Relaxed crystal structures

Li2Ca(O2)2 (Pnnm), relaxed in r2SCAN:
{"group": "Pnnm", "cell": {"a": 8.669, "b": 5.542, "c": 3.254}, "sites": [["Ca", "2a", 0, 0, 0], ["Li", "4g", 0.1909, 0.5661, 0], ["O", "4g", 0.2189, 0.2247, 0], ["O", "4g", 0.3907, 0.2443, 0]]}

LiAsO2 (P21), relaxed in r2SCAN:
{"group": "P2_1", "cell": {"a": 5.696, "b": 4.848, "c": 4.229, "beta": 106.16}, "sites": [["Li", "2a", 0.4342, 0.877, 0.1222], ["As", "2a", 0.1335, 0.3809, 0.2585], ["O", "2a", 0.1158, 0.0427, 0.0582], ["O", "2a", 0.3918, 0.4974, 0.1719]]}

LiAsO2 (Iba2), relaxed in r2SCAN:
{"group": "Iba2", "cell": {"a": 11.542, "b": 8.355, "c": 4.777}, "sites": [["Li", "8c", 0.0795, 0.0975, 0.877], ["As", "8c", 0.1576, 0.2982, 0.3823], ["O", "8c", 0.1968, 0.2423, 0.0233], ["O", "8c", 0.0851, 0.1275, 0.4759]]}

Li2BAsO4 (Cc), relaxed in r2SCAN:
{"group": "Cc", "cell": {"a": 9.476, "b": 11.13, "c": 4.652, "beta": 118.06}, "sites": [["Li", "4a", 0.114, 0.0857, 0.993], ["Li", "4a", 0.4063, 0.4283, 0.7802], ["As", "4a", 0.3197, 0.1539, 0.6963], ["B", "4a", 0.3186, 0.3067, 0.1803], ["O", "4a", 0.1432, 0.0852, 0.6065], ["O", "4a", 0.2619, 0.2074, 0.2816], ["O", "4a", 0.2946, 0.2982, 0.8584], ["O", "4a", 0.3901, 0.4022, 0.3615]]}

Li2BAsO4 (Pc), relaxed in PBEsol:
{"group": "Pc", "cell": {"a": 6.027, "b": 4.672, "c": 8.732, "beta": 108.75}, "sites": [["Li", "2a", 0.45, 0.2303, 0.3625], ["Li", "2a", 0.7075, 0.7266, 0.3744], ["As", "2a", 0.2618, 0.7407, 0.5105], ["B", "2a", 0.9647, 0.2277, 0.4039], ["O", "2a", 0.1774, 0.3779, 0.4265], ["O", "2a", 0.9869, 0.926, 0.4035], ["O", "2a", 0.4265, 0.8319, 0.3928], ["O", "2a", 0.7556, 0.3428, 0.3794]]}

Li2BAsO4 (P21), relaxed in r2SCAN:
{"group": "P2_1", "cell": {"a": 5.739, "b": 4.628, "c": 7.913, "beta": 112.1}, "sites": [["Li", "2a", 0.3841, 0.1705, 0.2198], ["Li", "2a", 0.5599, 0.683, 0.1239], ["As", "2a", 0.1604, 0.6851, 0.3577], ["B", "2a", 0.8611, 0.1701, 0.1899], ["O", "2a", 0.0879, 0.3253, 0.2505], ["O", "2a", 0.8875, 0.8685, 0.1878], ["O", "2a", 0.3906, 0.7741, 0.2828], ["O", "2a", 0.632, 0.285, 0.1313]]}

Li2BAsO4 (Cc), relaxed in r2SCAN:
{"group": "Cc", "cell": {"a": 11.645, "b": 9.011, "c": 4.647, "beta": 113.08}, "sites": [["Li", "4a", 0.0857, 0.0932, 0.966], ["Li", "4a", 0.4172, 0.4077, 0.7955], ["As", "4a", 0.1463, 0.2907, 0.5298], ["B", "4a", 0.3053, 0.3077, 0.1716], ["O", "4a", 0.0904, 0.1185, 0.553], ["O", "4a", 0.2055, 0.2451, 0.2282], ["O", "4a", 0.2969, 0.2863, 0.8635], ["O", "4a", 0.4004, 0.3823, 0.3772]]}

Li2SbO(BO3) (Cc), relaxed in r2SCAN:
{"group": "Cc", "cell": {"a": 9.313, "b": 11.432, "c": 4.812, "beta": 119.38}, "sites": [["Li", "4a", 0.112, 0.0842, 0.995], ["Li", "4a", 0.4021, 0.4331, 0.7836], ["Sb", "4a", 0.3418, 0.1543, 0.7257], ["B", "4a", 0.3155, 0.31, 0.1853], ["O", "4a", 0.1417, 0.0786, 0.6246], ["O", "4a", 0.265, 0.2076, 0.2763], ["O", "4a", 0.2956, 0.3058, 0.8767], ["O", "4a", 0.3812, 0.4026, 0.3727]]}
